Relaxed surfaces of WP4Si2 (R3m)

Miller indices refer to the conventional cell with roughly a = 3.5 Å, c = 38.0 Å. A slab's termination, or an adsorbate's site, needn't be the most stable one. Unless it was free, the lattice is the bulk crystal's, which may come from another functional.

A (0001) slab (4 P, 2 Si and 1 W atoms), relaxed in r2SCAN:
7
Lattice="3.4532 0 0 -1.7266 2.9905 0 0 0 24.1094" pbc="T T F"
P 0 0 7.374
Si 1.727 0.997 8.384
P 1.727 0.997 10.634
W 0 0 12.055
P 1.727 0.997 13.476
Si 1.727 0.997 15.726
P 0 0 16.735
